Relaxed structures from a DFT study of the aqueous half-reaction [RuF(H2O)5]²⁺ + e⁻ ⇌ [RuF(H2O)5]⁺

They can include metastable forms and fragments. Learned potentials proposed many of the starting structures.

A dissolved species (1 F, 10 H, 5 O and 1 Ru atoms, charge +1, singlet), relaxed in B3LYP-D4 in a continuum of water:
17
pbc="F F F"
Ru -0.17 0.101 0.025
F -1.469 1.34 1.027
O -0.607 1.01 -1.869
O -1.762 -1.287 -0.341
O 1.181 -1.248 -1.017
O 1.372 1.556 0.334
O 0.238 -0.824 1.912
H -1.394 0.63 -2.295
H -0.791 1.962 -1.805
H -1.53 -2.213 -0.159
H -2.542 -1.108 0.212
H 1.369 -0.967 -1.929
H 2.053 -1.346 -0.601
H 1.037 2.303 0.859
H 2.138 1.223 0.833
H 1.161 -0.738 2.205
H -0.287 -0.392 2.608

A dissolved species (1 F, 10 H, 5 O and 1 Ru atoms, charge +1, singlet), relaxed in B3LYP-D4 in a continuum of water:
17
pbc="F F F"
Ru 0.07 -0.097 -0.162
F -0.172 -1.326 -1.791
O 0.325 1.248 1.527
O -1.574 1.025 -0.946
O -1.232 -1.385 0.948
O 1.745 -1.204 0.595
O 1.443 1.107 -1.286
H -2.013 -0.943 1.321
H -1.924 0.569 -1.731
H 2.526 -1.165 0.017
H 1.397 0.915 -2.238
H -0.484 1.406 2.04
H 0.971 0.919 2.174
H -1.591 -2.087 0.378
H 1.282 2.063 -1.214
H -2.333 1.108 -0.344
H 1.565 -2.152 0.71

A dissolved species (1 F, 10 H, 5 O and 1 Ru atoms, charge +1, singlet), relaxed in B3LYP-D4 in a continuum of water:
17
pbc="F F F"
Ru 0.191 -0.211 0.061
F 1.275 -1.848 -0.548
O -1.445 -1.016 -1.058
O -0.953 1.514 0.73
O -0.471 -1.31 1.781
O 1.851 0.503 1.223
O 0.944 0.876 -1.624
H -1.769 -0.437 -1.768
H -1.167 -1.834 -1.505
H -1.911 1.363 0.768
H -0.845 2.301 0.171
H -1.414 -1.545 1.754
H -0.005 -2.161 1.847
H 1.601 1.177 1.876
H 2.539 0.924 0.681
H 1.299 0.282 -2.307
H 0.283 1.422 -2.083

A dissolved species (1 F, 10 H, 5 O and 1 Ru atoms, charge +1, singlet), relaxed in B3LYP-D4 in a continuum of water:
17
pbc="F F F"
Ru -0.046 -0.157 -0.243
F 0.629 -1.174 -1.898
O -0.781 0.948 1.481
O 1.4 -1.175 0.968
O -1.534 0.775 -1.474
O -1.456 -1.718 0.2
O 1.347 1.373 -0.785
H -0.722 0.454 2.315
H 1.88 -0.6 1.586
H -1.479 0.437 -2.385
H 2.032 1.547 -0.118
H -2.314 -1.391 0.518
H -0.308 1.779 1.651
H 2.089 -1.6 0.43
H 1.834 1.092 -1.58
H -1.148 -2.327 0.892
H -1.422 1.737 -1.559

A dissolved species (1 F, 10 H, 5 O and 1 Ru atoms, charge +1, singlet), relaxed in B3LYP-D4 in a continuum of water:
17
pbc="F F F"
Ru 0.304 0.059 -0.128
F 2.234 0.775 -0.107
O 0.776 -0.865 1.742
O 0.929 -1.723 -1.15
O -0.062 0.976 -2.037
O -1.725 -0.72 -0.146
O -0.271 1.891 0.815
H -0.809 1.781 1.617
H -0.414 1.879 -1.968
H 0.202 -0.603 2.481
H 1.565 -2.255 -0.642
H -2.013 -1.099 0.7
H 0.194 -2.329 -1.342
H 0.517 2.382 1.104
H -2.396 -0.051 -0.36
H 1.672 -0.598 2.013
H -0.702 0.499 -2.591

A dissolved species with 12 outer waters (1 F, 34 H, 17 O and 1 Ru atoms, charge +1, singlet), relaxed in B3LYP-D4 in a continuum of water:
53
pbc="F F F"
Ru 0.566 0.256 -0.644
F 0.568 -1.104 -2.317
O 0.587 1.628 0.997
O -1.19 1.274 -1.38
O -0.697 -1.089 0.471
O 2.331 -0.706 0.112
O 1.825 1.633 -1.729
H -1.614 -0.713 0.51
H -1.447 0.876 -2.253
H 3.134 -0.519 -0.435
H 1.92 1.311 -2.663
H -0.26 1.69 1.508
H 1.257 1.354 1.663
H -0.75 -1.961 0.013
H 1.354 2.502 -1.784
H -1.946 1.078 -0.767
H 2.252 -1.686 0.266
O 4.322 0.359 -1.366
H 3.688 1.097 -1.47
H 5.035 0.712 -0.812
O 2.43 0.347 2.588
H 3.268 0.606 2.999
H 2.653 -0.066 1.718
O 0.44 -1.616 2.927
H -0.001 -1.405 2.07
H 1.195 -0.992 2.962
O 0.061 3.701 -1.793
H 0.076 4.259 -1
H -0.568 2.973 -1.585
O -2.897 0.443 0.509
H -2.656 0.98 1.3
H -3.871 0.288 0.528
O -1.492 -0.126 -3.664
H -0.752 -0.645 -3.265
H -2.256 -0.722 -3.658
O 1.86 -3.256 0.822
H 1.125 -3.437 0.194
H 1.418 -2.964 1.642
O -5.614 0.022 0.563
H -6.06 0.336 -0.24
H -5.857 -0.916 0.624
O -1.675 1.759 2.527
H -1.909 2.617 2.911
H -1.559 1.131 3.291
O -0.175 -3.261 -1.059
H -0.722 -3.892 -1.55
H 0.118 -2.566 -1.703
O 2.003 0.266 -4.053
H 1.53 -0.407 -3.506
H 2.907 -0.07 -4.151
O -1.248 -0.078 4.463
H -2.042 -0.585 4.694
H -0.667 -0.714 3.973
